Relaxed structures from a DFT study of B on P's site in free-standing monolayer phosphorene

They can include metastable forms and reference structures, such as a clean host or a free molecule. Learned potentials proposed many of the starting structures, and made any amorphous part.

A slab (BP143, charge -1, net moment 1 μB), relaxed in rev-vdW-DF2:
144
Lattice="19.8523 0 0 0 27.2467 0 0 0 18" pbc="T T F"
P 1.642 25.329 7.834
P 4.97 25.318 7.84
P 14.883 25.318 7.84
P 18.21 25.33 7.834
P 3.313 26.812 7.781
P 6.61 26.831 7.823
P 9.926 26.844 7.843
P 13.242 26.831 7.823
P 16.539 26.813 7.781
P 1.668 2.713 7.855
P 4.945 2.711 7.854
P 8.269 2.692 7.874
P 11.583 2.692 7.874
P 14.908 2.711 7.854
P 18.184 2.713 7.855
P 0 4.178 7.901
P 3.313 4.233 7.903
P 6.613 4.183 7.913
P 9.926 4.182 7.912
P 13.239 4.184 7.913
P 16.539 4.233 7.903
P 0 22.299 7.948
P 6.619 22.279 7.942
P 9.926 22.276 7.938
P 13.234 22.279 7.943
P 8.274 25.349 7.862
P 11.579 25.349 7.862
P 0 26.818 7.876
P 1.655 7.215 7.997
P 4.964 7.222 8.005
P 8.271 7.23 8.002
P 11.582 7.23 8.002
P 14.889 7.222 8.005
P 18.198 7.215 7.997
P 0 8.705 8.038
P 3.307 8.71 8.04
P 6.614 8.719 8.042
P 9.926 8.72 8.041
P 13.239 8.719 8.042
P 16.545 8.71 8.04
P 1.649 20.803 8.005
P 4.956 20.798 7.999
P 8.271 20.785 7.99
P 11.581 20.785 7.99
P 14.897 20.798 8
P 18.203 20.803 8.005
P 3.303 22.293 7.962
P 16.549 22.293 7.963
P 1.654 11.743 8.075
P 4.961 11.744 8.079
P 8.272 11.75 8.08
P 11.581 11.75 8.081
P 14.891 11.744 8.079
P 18.198 11.743 8.076
P 0 13.234 8.092
P 3.307 13.236 8.091
P 6.614 13.238 8.09
P 9.926 13.242 8.088
P 13.239 13.238 8.091
P 16.545 13.236 8.092
P 1.653 16.271 8.08
P 4.959 16.269 8.079
P 8.269 16.267 8.076
P 11.583 16.267 8.076
P 14.893 16.269 8.079
P 18.199 16.271 8.08
P 0 17.764 8.062
P 3.307 17.764 8.061
P 6.615 17.76 8.056
P 9.926 17.756 8.055
P 13.238 17.76 8.057
P 16.546 17.764 8.061
B 0 0.716 9.391
P 3.273 0.343 9.888
P 16.58 0.343 9.889
P 6.59 0.385 9.939
P 13.262 0.386 9.939
P 1.537 1.739 9.915
P 18.315 1.74 9.914
P 4.912 1.852 9.945
P 14.941 1.853 9.945
P 9.926 0.377 9.963
P 8.262 1.863 9.975
P 11.591 1.864 9.975
P 6.617 23.124 10.038
P 9.926 23.121 10.037
P 13.235 23.124 10.039
P 0 23.159 10.043
P 4.967 24.619 9.994
P 8.273 24.613 10.003
P 11.579 24.613 10.003
P 14.886 24.619 9.994
P 1.656 24.653 9.989
P 18.196 24.653 9.989
P 0 4.876 10.061
P 3.31 4.9 10.058
P 6.614 4.901 10.06
P 9.926 4.898 10.058
P 13.239 4.901 10.06
P 16.543 4.9 10.058
P 1.645 6.381 10.105
P 4.963 6.398 10.111
P 8.271 6.39 10.102
P 11.581 6.39 10.102
P 14.889 6.398 10.111
P 18.208 6.381 10.105
P 1.653 20.075 10.148
P 4.964 20.071 10.142
P 8.273 20.065 10.135
P 11.579 20.066 10.135
P 14.888 20.071 10.142
P 18.2 20.075 10.149
P 3.303 23.14 10.062
P 16.55 23.14 10.063
P 0 9.446 10.182
P 3.307 9.448 10.181
P 16.546 9.448 10.181
P 6.619 9.458 10.18
P 9.926 9.459 10.179
P 13.233 9.458 10.18
P 1.652 10.942 10.194
P 4.959 10.946 10.197
P 14.893 10.946 10.197
P 18.2 10.942 10.195
P 8.273 10.955 10.198
P 11.579 10.955 10.198
P 0 14.012 10.219
P 3.307 14.012 10.218
P 6.616 14.014 10.216
P 9.926 14.016 10.213
P 13.236 14.014 10.216
P 16.545 14.012 10.219
P 1.653 15.507 10.212
P 4.961 15.508 10.211
P 8.27 15.509 10.208
P 11.582 15.509 10.208
P 14.892 15.508 10.211
P 18.199 15.507 10.212
P 0 18.578 10.175
P 3.308 18.579 10.173
P 6.617 18.574 10.167
P 9.926 18.57 10.166
P 13.235 18.574 10.167
P 16.545 18.579 10.173
